Relaxed structures from a DFT study of benzotriazole adsorbed on fluorinated monoclinic HfO2(-111), with 18.3 F per nm²

They can include metastable forms and reference structures, such as a clean host or a free molecule. Learned potentials proposed many of the starting structures, and made any amorphous part.

A slab (C6F48H5Hf36N3O48), relaxed in r2SCAN+rVV10 with the first 48 atoms held:
146
Lattice="11.8704 0 0 -4.9449 11.0328 0 0 0 32" pbc="T T F"
F 9.338 1.95 5.002
F 3.736 5.632 5
F -1.868 9.308 5
F 0.893 5.012 5.549
F 6.496 1.331 5.55
F 7.156 8.689 5.55
F 2.478 2.905 5.79
F 8.741 6.584 5.793
F 3.136 10.257 5.793
F -0.059 2.375 5.91
F 6.208 6.051 5.912
F 0.603 9.726 5.913
F 7.902 3.656 6.112
F 2.297 7.333 6.113
F -3.308 11.009 6.113
F 10.588 0.273 6.436
F 4.982 3.952 6.436
F -0.624 7.63 6.437
O 4.238 0.622 6.831
Hf 9.644 2.478 6.787
O -1.368 4.301 6.831
Hf 4.039 6.155 6.787
O 4.898 7.978 6.832
Hf -1.566 9.832 6.787
Hf 6.326 0.195 7.047
Hf 0.721 3.875 7.045
Hf 6.986 7.552 7.046
Hf 3.796 2.488 7.232
Hf -1.809 6.166 7.234
Hf 4.457 9.844 7.234
F 8.348 0.873 7.5
F 2.743 4.551 7.499
F -2.862 8.229 7.502
Hf 0.484 0.349 7.714
Hf 6.749 4.027 7.713
Hf 1.143 7.705 7.713
F 1.806 2.053 7.871
O 5.873 2.157 7.941
F 8.072 5.729 7.873
O 0.267 5.835 7.941
F 2.467 9.407 7.875
O 6.533 9.512 7.942
O -0.677 2.062 8.205
O 5.588 5.74 8.205
O -0.017 9.419 8.206
O 8.494 3.226 8.455
O 2.889 6.904 8.455
O -2.716 10.583 8.455
O 3.81 2.909 9.175
O -1.789 6.592 9.167
O 4.47 10.261 9.181
O 6.61 0.209 9.506
O 1 3.883 9.49
O 7.259 7.562 9.481
O 0.208 0.251 9.822
O 6.481 3.922 9.817
O 0.869 7.604 9.816
Hf 5.485 1.982 10.108
Hf -0.095 5.648 10.091
Hf 6.159 9.331 10.112
O 4.207 0.42 10.273
Hf -0.295 2.317 10.304
O -1.401 4.099 10.251
Hf 5.969 5.987 10.28
O 4.872 7.771 10.273
Hf 0.377 9.675 10.309
O 9.624 1.682 10.519
Hf 8.543 3.475 10.498
O 4.017 5.365 10.505
Hf 2.92 7.148 10.508
O -1.569 9.037 10.543
Hf -2.678 10.818 10.511
Hf 8.368 0.099 10.737
Hf 2.76 3.81 10.732
Hf -2.86 7.483 10.702
O 1.774 1.847 10.974
O 8.021 5.531 10.97
O 2.415 9.195 10.994
O -3.96 9.26 11.335
O 7.243 1.901 11.364
O 1.635 5.58 11.353
O -1.184 6.514 11.633
O 4.457 2.89 11.662
O 5.083 10.186 11.678
O -0.241 2.616 12.344
O 5.968 6.157 12.338
O 0.426 9.976 12.362
O 2.618 0.025 12.615
O 8.866 3.727 12.613
O 3.3 7.391 12.589
O -3.244 7.288 12.825
O 2.355 3.629 12.869
F 0.787 7.42 12.917
O 3.015 10.921 12.895
F 0.156 0.079 12.959
Hf 1.481 1.77 13.039
Hf 7.739 5.44 13.061
Hf 2.135 9.089 13.106
F 6.419 3.687 13.211
F 6.191 8.514 13.29
F 5.468 1.328 13.439
F -0.151 4.89 13.369
O 9.652 1.495 13.541
Hf 7.631 1.903 13.536
Hf -1.198 6.941 13.574
Hf 4.369 3.308 13.677
Hf 1.886 5.613 13.731
Hf -3.637 9.248 13.724
Hf 5.141 10.629 13.665
O 3.945 5.217 13.943
O -1.541 8.837 13.878
Hf 4.852 6.986 14.002
Hf -0.739 10.688 14.06
Hf -1.404 3.262 14.157
F 3.17 1.784 14.375
F -2.413 5.496 14.384
F 3.952 9.113 14.369
F 0.384 2.186 14.701
F 6.623 5.888 14.681
F 1.019 9.525 14.718
F 8.416 3.292 14.918
F 2.596 7.164 14.859
F 0.123 6.593 15.028
F 6.633 10.058 14.971
F -2.809 10.662 14.951
F 7.236 1.019 15.179
F 8.197 8.043 15.212
F 1.766 4.495 15.261
F 5.237 3.15 15.375
F 4.502 0.127 15.868
N 9.693 0.413 15.913
F -0.98 4.085 15.861
F 5.06 7.397 15.853
N 10.077 1.648 16.013
H 3.834 8.913 16.931
C 4.457 10.98 17.167
N 10.054 2.025 17.277
H 10.335 2.984 17.456
C 3.994 9.738 17.61
C 9.631 1.006 18.068
C 3.779 9.619 18.965
C 9.415 0.881 19.439
H 3.42 8.676 19.358
C 4.011 10.684 19.861
H 9.589 1.698 20.125
H 3.821 10.528 20.915

A slab (C6F48H5Hf36N3O48), relaxed in r2SCAN+rVV10 with the first 48 atoms held:
146
Lattice="11.8704 0 0 -4.9449 11.0328 0 0 0 32" pbc="T T F"
F 9.338 1.95 5.002
F 3.736 5.632 5
F -1.868 9.308 5
F 0.893 5.012 5.549
F 6.496 1.331 5.55
F 7.156 8.689 5.55
F 2.478 2.905 5.79
F 8.741 6.584 5.793
F 3.136 10.257 5.793
F -0.059 2.375 5.91
F 6.208 6.051 5.912
F 0.603 9.726 5.913
F 7.902 3.656 6.112
F 2.297 7.333 6.113
F -3.308 11.009 6.113
F 10.588 0.273 6.436
F 4.982 3.952 6.436
F -0.624 7.63 6.437
O 4.238 0.622 6.831
Hf 9.644 2.478 6.787
O -1.368 4.301 6.831
Hf 4.039 6.155 6.787
O 4.898 7.978 6.832
Hf -1.566 9.832 6.787
Hf 6.326 0.195 7.047
Hf 0.721 3.875 7.045
Hf 6.986 7.552 7.046
Hf 3.796 2.488 7.232
Hf -1.809 6.166 7.234
Hf 4.457 9.844 7.234
F 8.348 0.873 7.5
F 2.743 4.551 7.499
F -2.862 8.229 7.502
Hf 0.484 0.349 7.714
Hf 6.749 4.027 7.713
Hf 1.143 7.705 7.713
F 1.806 2.053 7.871
O 5.873 2.157 7.941
F 8.072 5.729 7.873
O 0.267 5.835 7.941
F 2.467 9.407 7.875
O 6.533 9.512 7.942
O -0.677 2.062 8.205
O 5.588 5.74 8.205
O -0.017 9.419 8.206
O 8.494 3.226 8.455
O 2.889 6.904 8.455
O -2.716 10.583 8.455
O 3.795 2.885 9.194
O -1.792 6.579 9.172
O 4.475 10.289 9.159
O 6.596 0.208 9.495
O 1.017 3.861 9.535
O 7.253 7.557 9.46
O 0.223 0.27 9.825
O 6.477 3.936 9.814
O 0.872 7.594 9.812
Hf 5.504 1.988 10.117
Hf -0.116 5.655 10.127
Hf 6.149 9.326 10.085
O 4.851 7.771 10.223
O 4.22 0.421 10.346
O -1.389 4.097 10.274
Hf 5.964 6 10.29
Hf 0.37 9.663 10.265
Hf -0.261 2.315 10.356
Hf 8.54 3.483 10.506
Hf 2.93 7.134 10.48
O -1.591 9.048 10.488
Hf -2.692 10.839 10.518
O 9.662 1.696 10.564
O 4.014 5.348 10.55
Hf 8.37 0.131 10.711
Hf -2.842 7.487 10.698
Hf 2.753 3.749 10.784
O 8.009 5.558 10.965
O 2.429 9.188 10.96
O 1.785 1.819 11.129
O 7.28 1.93 11.33
O -4 9.239 11.312
O 1.631 5.572 11.381
O 5.065 10.166 11.627
O 4.474 2.894 11.673
O -1.152 6.58 11.658
O 6.008 6.361 12.344
O 0.38 9.758 12.322
O -0.169 2.706 12.408
O 8.884 3.818 12.593
O 3.269 7.345 12.584
O -2.402 10.852 12.603
O 2.996 10.935 12.818
F 0.061 0.08 12.932
O -3.226 7.349 12.861
O 2.404 3.613 12.984
F 6.444 3.806 12.957
Hf 7.734 5.513 13.045
Hf 2.163 9.075 13.047
F 5.688 1.122 13.248
F 0.812 7.364 13.243
Hf 1.443 1.712 13.312
F 6.16 8.705 13.449
F -0.16 5.05 13.453
O 9.601 1.584 13.624
Hf 2.069 5.617 13.571
Hf -3.635 9.347 13.581
Hf 5.015 10.703 13.6
Hf 7.576 1.922 13.689
Hf 4.519 3.318 13.663
Hf -1.231 7.004 13.701
F 3.503 1.552 13.795
O 4.099 5.214 13.929
Hf -0.661 10.627 13.915
Hf -1.441 3.4 14.012
Hf 4.877 7.074 14.093
O -1.641 8.909 14.051
F 3.888 9.129 14.339
F -2.468 5.514 14.407
F -0.016 1.982 14.718
F 6.621 5.881 14.699
F 1.083 9.618 14.674
F 1.669 0.02 14.782
F 8.419 3.322 14.942
F 2.787 7.092 14.884
F 5.957 2.758 14.988
F 7.68 0.724 15.192
F 7.948 8.423 15.232
F 1.487 4.983 15.259
F 5.95 10.537 15.267
F -0.447 6.868 15.431
N 2.229 2.579 15.572
F 4.334 0.143 15.738
N 3.397 3.136 15.674
F -1.068 3.839 15.849
F 5.151 7.448 15.926
H 0.588 2.499 16.715
N 1.578 2.724 16.707
C 3.523 3.694 16.911
H 5.469 4.657 16.959
C 4.547 4.448 17.486
C 2.32 3.436 17.595
C 4.305 4.926 18.754
C 2.082 3.909 18.883
H 5.056 5.534 19.241
H 1.153 3.721 19.402
C 3.098 4.659 19.438
H 2.964 5.068 20.431

A slab (C6F48H5Hf36N3O48), relaxed in r2SCAN+rVV10 with the first 48 atoms held:
146
Lattice="11.8704 0 0 -4.9449 11.0328 0 0 0 32" pbc="T T F"
F 9.338 1.95 5.002
F 3.736 5.632 5
F -1.868 9.308 5
F 0.893 5.012 5.549
F 6.496 1.331 5.55
F 7.156 8.689 5.55
F 2.478 2.905 5.79
F 8.741 6.584 5.793
F 3.136 10.257 5.793
F -0.059 2.375 5.91
F 6.208 6.051 5.912
F 0.603 9.726 5.913
F 7.902 3.656 6.112
F 2.297 7.333 6.113
F -3.308 11.009 6.113
F 10.588 0.273 6.436
F 4.982 3.952 6.436
F -0.624 7.63 6.437
O 4.238 0.622 6.831
Hf 9.644 2.478 6.787
O -1.368 4.301 6.831
Hf 4.039 6.155 6.787
O 4.898 7.978 6.832
Hf -1.566 9.832 6.787
Hf 6.326 0.195 7.047
Hf 0.721 3.875 7.045
Hf 6.986 7.552 7.046
Hf 3.796 2.488 7.232
Hf -1.809 6.166 7.234
Hf 4.457 9.844 7.234
F 8.348 0.873 7.5
F 2.743 4.551 7.499
F -2.862 8.229 7.502
Hf 0.484 0.349 7.714
Hf 6.749 4.027 7.713
Hf 1.143 7.705 7.713
F 1.806 2.053 7.871
O 5.873 2.157 7.941
F 8.072 5.729 7.873
O 0.267 5.835 7.941
F 2.467 9.407 7.875
O 6.533 9.512 7.942
O -0.677 2.062 8.205
O 5.588 5.74 8.205
O -0.017 9.419 8.206
O 8.494 3.226 8.455
O 2.889 6.904 8.455
O -2.716 10.583 8.455
O 3.809 2.905 9.18
O -1.795 6.586 9.176
O 4.476 10.27 9.168
O 6.599 0.207 9.481
O 1.005 3.886 9.506
O 7.266 7.56 9.492
O 0.209 0.248 9.817
O 6.474 3.929 9.822
O 0.875 7.599 9.817
Hf 5.499 1.976 10.111
Hf -0.12 5.659 10.109
Hf 6.17 9.325 10.091
O 4.212 0.415 10.274
Hf -0.284 2.319 10.309
O -1.399 4.098 10.273
Hf 5.97 5.994 10.305
O 4.864 7.777 10.252
Hf 0.364 9.665 10.281
O 9.641 1.682 10.543
Hf 8.532 3.463 10.511
O 4.018 5.359 10.519
Hf 2.938 7.152 10.498
O -1.588 9.043 10.505
Hf -2.685 10.825 10.509
Hf 8.351 0.128 10.702
Hf 2.763 3.776 10.736
Hf -2.845 7.487 10.733
O 1.754 1.84 10.994
O 8.039 5.524 10.974
O 2.416 9.208 10.97
O 7.25 1.904 11.335
O 1.638 5.578 11.364
O -3.97 9.257 11.354
O 5.082 10.191 11.634
O 4.424 2.831 11.678
O -1.148 6.567 11.663
O 6.025 6.293 12.345
O 0.363 9.834 12.339
O -0.234 2.62 12.362
O 2.64 0.036 12.59
O 8.883 3.702 12.616
O 3.261 7.404 12.614
O 3.021 10.965 12.825
F 0.128 0.064 12.919
O 2.355 3.565 12.895
O -3.25 7.305 12.871
F 6.422 3.756 12.959
Hf 7.746 5.447 13.04
Hf 1.475 1.734 13.106
Hf 2.134 9.117 13.062
F 0.814 7.364 13.213
F 5.53 1.158 13.29
F -0.137 5.005 13.44
F 6.114 8.567 13.371
O 4.047 5.172 13.542
Hf 2.026 5.58 13.536
Hf 5.068 10.618 13.575
Hf 7.574 1.892 13.725
Hf 4.481 3.273 13.665
Hf -1.236 6.985 13.678
Hf -3.719 9.29 13.732
O 9.67 1.481 13.879
O -1.661 8.894 13.943
Hf -0.753 10.663 14.003
Hf -1.399 3.332 14.06
Hf 4.861 6.939 14.159
F 3.292 1.757 14.369
F -2.435 5.461 14.376
F 3.852 9.172 14.385
F 0.359 2.17 14.718
F 6.649 5.862 14.701
F 1.018 9.565 14.682
F 2.812 6.968 14.919
F -3.008 10.84 14.861
F 5.973 2.702 14.971
F 8.401 3.307 14.952
F 6.389 10.269 15.029
F 7.537 0.687 15.213
F 1.631 4.697 15.179
F 8.031 8.171 15.262
F -0.369 6.827 15.377
F 4.401 0.043 15.854
F -1.103 3.803 15.868
N 4.087 4.087 15.913
F 5.284 7.761 15.864
N 4.47 5.322 16.015
H 3.165 1.554 16.925
C 3.788 3.62 17.165
N 4.44 5.699 17.279
H 4.717 6.658 17.46
C 3.321 2.38 17.605
C 4.01 4.679 18.068
C 3.094 2.261 18.958
H 2.731 1.319 19.349
C 3.782 4.556 19.436
C 3.32 3.326 19.855
H 3.951 5.374 20.124
H 3.12 3.172 20.908
